Relaxed structures: Fm-3m TaN(100) on I4/mcm Co2B(110)

5 cells of TaN(100) on 3 of Co2B(110), with [001] along [001]; the film is strained by −3.3% and −5.0% in the plane and +2.4% along its normal. The learned potential PET-MAD placed the film on the substrate, for up to three pairs of terminations. DFT then relaxed up to 6 Å on each side of the interface, with the rest of the substrate held and the rest of the film rigid, and the same atoms of each slab alone.

The interface (24 B, 48 Co, 30 N and 30 Ta atoms), relaxed in r2SCAN+rVV10:
132
Lattice="2.2117 3.6217 0 -10.002 3.6217 0 0 0 40.96" pbc="T T F"
Co -3.449 2.106 6.723
Co 0.622 2.106 6.723
Co -5.447 3.326 6.723
Co -1.376 3.326 6.723
Co -5.309 5.728 6.723
Co -7.307 6.948 6.723
Co -1.483 0.905 7.894
Co -7.414 4.527 7.894
Co -3.342 4.527 7.894
B 0.553 0.905 8.46
B -6.484 2.716 8.46
B -2.413 2.716 8.46
B 1.659 2.716 8.46
B -5.378 4.527 8.46
B -1.307 4.527 8.46
Co -4.448 2.716 9.027
Co -0.377 2.716 9.027
Co -6.308 6.338 9.027
Co -0.484 0.295 10.197
Co -2.482 1.516 10.197
Co -6.414 3.917 10.197
Co -2.343 3.917 10.197
Co -8.412 5.137 10.197
Co -4.341 5.137 10.197
Co -4.448 2.716 11.368
Co -0.377 2.716 11.368
Co -6.308 6.338 11.368
B 0.553 0.905 11.935
B -6.484 2.716 11.935
B -2.413 2.716 11.935
B 1.659 2.716 11.935
B -5.378 4.527 11.935
B -1.307 4.527 11.935
Co -1.483 0.905 12.502
Co -7.414 4.527 12.502
Co -3.342 4.527 12.502
Co -3.449 2.106 13.672
Co 0.622 2.106 13.672
Co -5.447 3.326 13.672
Co -1.376 3.326 13.672
Co -5.309 5.728 13.672
Co -7.307 6.948 13.672
Co -1.483 0.906 14.826
Co -7.403 4.521 14.85
Co -3.352 4.533 14.85
B -6.483 2.716 15.425
B -2.415 2.727 15.403
B -9.439 4.53 15.4
B -5.377 4.527 15.426
B -1.316 4.525 15.402
B -8.341 6.328 15.401
Co -0.377 2.716 15.918
Co -4.453 2.719 16.002
Co -6.301 6.335 16
Co -0.471 0.287 17.105
Co -2.494 1.525 17.108
Co -2.351 3.923 17.142
Co -8.403 5.132 17.138
Co -6.401 3.909 17.179
Co -4.354 5.146 17.183
Co -0.376 2.717 18.229
Co -4.437 2.712 18.378
Co -6.313 6.342 18.373
B 0.556 0.98 18.925
B 1.595 2.682 18.925
B -2.344 2.754 18.934
B -1.308 4.451 18.933
B -6.479 2.723 19.025
B -5.381 4.522 19.025
Co -1.477 0.904 19.215
Co -7.4 4.519 19.384
Co -3.363 4.542 19.389
Ta -0.396 2.73 20.855
Ta -3.316 2.026 20.973
Ta -7.464 7.046 20.977
N -1.5 0.918 21.816
N -5.002 3.059 21.803
N -2.005 3.712 21.835
Ta -6.892 4.209 21.835
Ta -3.89 4.865 21.835
N -8.779 5.364 21.826
N -5.776 6.013 21.796
Ta -1.497 0.917 23.824
Ta -2.206 3.838 23.944
Ta -8.577 5.239 23.939
Ta -5.708 5.976 23.947
Ta -5.079 3.105 23.952
N -0.39 2.728 24.24
N -3.275 2.005 24.318
N -7.511 7.075 24.318
N -6.824 4.174 24.449
N -3.961 4.908 24.439
N -1.498 0.918 26.142
N -2.161 3.811 26.207
N -8.625 5.267 26.208
N -5.05 3.086 26.306
N -5.736 5.99 26.31
Ta -0.391 2.728 26.638
Ta -3.253 1.99 26.672
Ta -6.85 4.186 26.712
Ta -3.936 4.893 26.71
Ta -7.533 7.089 26.671
Ta -1.501 0.904 28.941
Ta -5.059 3.078 28.941
Ta -2.174 3.802 28.941
Ta -8.618 5.251 28.941
Ta -5.733 5.975 28.941
N -3.281 1.992 29.739
N -0.396 2.716 29.739
N -6.84 4.165 29.739
N -3.955 4.889 29.739
N -7.513 7.062 29.739
N -1.504 0.903 31.741
N -5.062 3.076 31.741
N -2.177 3.8 31.741
N -8.62 5.249 31.741
N -5.735 5.973 31.741
Ta -3.283 1.987 31.882
Ta -0.398 2.712 31.882
Ta -6.842 4.16 31.882
Ta -3.957 4.885 31.882
Ta -7.515 7.058 31.882
Ta -1.502 0.9 33.917
Ta -5.061 3.073 33.917
Ta -2.176 3.797 33.917
Ta -8.619 5.246 33.917
Ta -5.734 5.97 33.917
N -3.281 1.987 34.289
N -0.396 2.712 34.289
N -6.839 4.16 34.289
N -3.954 4.885 34.289
N -7.512 7.058 34.289

The strained slab of Fm-3m TaN(100) alone (30 N and 30 Ta atoms), relaxed in r2SCAN+rVV10:
60
Lattice="2.2117 3.6217 0 -10.002 3.6217 0 0 0 25.92" pbc="T T F"
N -1.356 0.833 6.305
N -4.915 3.007 6.305
N -2.029 3.731 6.308
N -8.474 5.18 6.298
N -5.589 5.905 6.298
Ta -3.092 1.897 6.764
Ta -0.206 2.621 6.763
Ta -6.654 4.072 6.761
Ta -3.768 4.796 6.762
Ta -7.325 6.968 6.762
Ta -1.519 0.917 9.049
Ta -5.078 3.09 9.047
Ta -2.193 3.815 9.048
Ta -5.75 5.987 9.05
Ta -8.635 5.263 9.052
N -3.291 2.002 9.677
N -0.405 2.726 9.677
N -6.847 4.173 9.681
N -3.964 4.899 9.681
N -7.52 7.071 9.677
N -1.508 0.914 11.472
N -5.066 3.087 11.481
N -2.182 3.811 11.476
N -8.625 5.26 11.474
N -5.74 5.984 11.479
Ta -3.286 2 11.826
Ta -0.402 2.724 11.825
Ta -6.846 4.173 11.829
Ta -3.96 4.897 11.829
Ta -7.52 7.071 11.826
Ta -1.498 0.908 13.991
Ta -5.056 3.081 13.991
Ta -2.171 3.806 13.991
Ta -8.615 5.254 13.991
Ta -5.73 5.979 13.991
N -3.278 1.996 14.79
N -0.393 2.72 14.79
N -6.837 4.169 14.79
N -3.952 4.893 14.79
N -7.51 7.066 14.79
N -1.501 0.907 16.791
N -5.059 3.08 16.791
N -2.174 3.804 16.791
N -8.617 5.253 16.791
N -5.732 5.977 16.791
Ta -3.28 1.991 16.933
Ta -0.395 2.715 16.933
Ta -6.839 4.164 16.933
Ta -3.954 4.888 16.933
Ta -7.512 7.061 16.933
Ta -1.499 0.903 18.968
Ta -5.058 3.076 18.968
Ta -2.172 3.801 18.968
Ta -8.616 5.25 18.968
Ta -5.731 5.974 18.968
N -3.277 1.991 19.339
N -0.392 2.716 19.339
N -6.836 4.164 19.339
N -3.951 4.889 19.339
N -7.509 7.062 19.339

The interface (24 B, 48 Co, 30 N and 30 Ta atoms), relaxed in r2SCAN+rVV10:
132
Lattice="2.2117 3.6217 0 -10.002 3.6217 0 0 0 40.96" pbc="T T F"
Co -4.448 2.716 6.586
Co -0.377 2.716 6.586
Co -6.308 6.338 6.586
B 0.553 0.905 7.153
B -6.484 2.716 7.153
B -2.413 2.716 7.153
B 1.659 2.716 7.153
B -5.378 4.527 7.153
B -1.307 4.527 7.153
Co -1.483 0.905 7.72
Co -7.414 4.527 7.72
Co -3.342 4.527 7.72
Co -3.449 2.106 8.89
Co 0.622 2.106 8.89
Co -5.447 3.326 8.89
Co -1.376 3.326 8.89
Co -5.309 5.728 8.89
Co -7.307 6.948 8.89
Co -1.483 0.905 10.061
Co -7.414 4.527 10.061
Co -3.342 4.527 10.061
B 0.553 0.905 10.628
B -6.484 2.716 10.628
B -2.413 2.716 10.628
B 1.659 2.716 10.628
B -5.378 4.527 10.628
B -1.307 4.527 10.628
Co -4.448 2.716 11.194
Co -0.377 2.716 11.194
Co -6.308 6.338 11.194
Co -0.484 0.295 12.365
Co -2.482 1.516 12.365
Co -6.414 3.917 12.365
Co -2.343 3.917 12.365
Co -8.412 5.137 12.365
Co -4.341 5.137 12.365
Co -4.448 2.716 13.536
Co -0.377 2.716 13.536
Co -6.308 6.338 13.536
B 0.553 0.905 14.102
B -6.484 2.716 14.102
B -2.413 2.716 14.102
B 1.659 2.716 14.102
B -5.378 4.527 14.102
B -1.307 4.527 14.102
Co -1.484 0.905 14.662
Co -7.414 4.527 14.655
Co -3.34 4.527 14.661
Co -3.455 2.111 15.842
Co -1.369 3.321 15.845
Co -5.312 5.731 15.835
Co -7.303 6.945 15.835
Co 0.625 2.106 15.858
Co -5.449 3.327 15.857
Co -1.472 0.899 17
Co -7.413 4.528 16.958
Co -3.349 4.532 16.999
B 0.508 0.847 17.595
B -6.512 2.648 17.592
B -2.414 2.711 17.553
B 1.69 2.784 17.595
B -1.302 4.532 17.553
B -5.331 4.584 17.592
Co -4.453 2.72 18.183
Co -0.371 2.712 18.184
Co -6.306 6.338 18.277
Co -2.52 1.538 19.247
Co -6.448 3.938 19.163
Co -2.302 3.893 19.237
Co -8.376 5.116 19.166
Co -0.544 0.334 19.432
Co -4.275 5.096 19.424
Ta -6.298 6.333 20.809
Ta 0.864 1.959 21.313
Ta -5.664 3.46 21.299
N -0.15 0.093 21.745
N -4.652 5.327 21.741
Ta -2.03 1.241 21.8
N -3.898 2.381 21.785
N -0.903 3.039 21.789
Ta -2.771 4.179 21.795
N -7.398 4.52 21.975
Ta -0.36 0.219 23.992
Ta -3.805 2.325 23.981
Ta -0.997 3.096 23.983
Ta -7.404 4.522 24.01
Ta -4.442 5.201 23.989
N -6.296 6.332 24.209
N 0.798 2 24.374
N -5.602 3.421 24.367
N -2.096 1.282 24.645
N -2.707 4.139 24.643
N -0.258 0.162 26.227
N -7.402 4.521 26.201
N -4.544 5.259 26.223
N -3.852 2.352 26.501
N -0.951 3.07 26.504
Ta -5.642 3.445 26.75
Ta -6.296 6.332 26.724
Ta -2.036 1.246 26.811
Ta 0.84 1.976 26.751
Ta -2.766 4.175 26.81
Ta -0.284 0.176 29.023
Ta -3.843 2.349 29.023
Ta -0.958 3.074 29.023
Ta -7.401 4.522 29.023
Ta -4.516 5.247 29.023
N -2.065 1.264 29.821
N 0.82 1.988 29.821
N -5.623 3.437 29.821
N -2.738 4.161 29.821
N -6.297 6.334 29.821
N -0.287 0.175 31.823
N -3.846 2.348 31.823
N -0.961 3.072 31.823
N -7.404 4.521 31.823
N -4.519 5.245 31.823
Ta -2.067 1.259 31.964
Ta 0.818 1.984 31.964
Ta -5.625 3.432 31.964
Ta -2.74 4.157 31.964
Ta -6.299 6.33 31.964
Ta -0.286 0.172 33.999
Ta -3.844 2.345 33.999
Ta -0.959 3.069 33.999
Ta -7.403 4.518 33.999
Ta -4.518 5.242 33.999
N -2.064 1.259 34.37
N 0.821 1.984 34.37
N -5.623 3.432 34.37
N -2.737 4.157 34.37
N -6.296 6.33 34.37
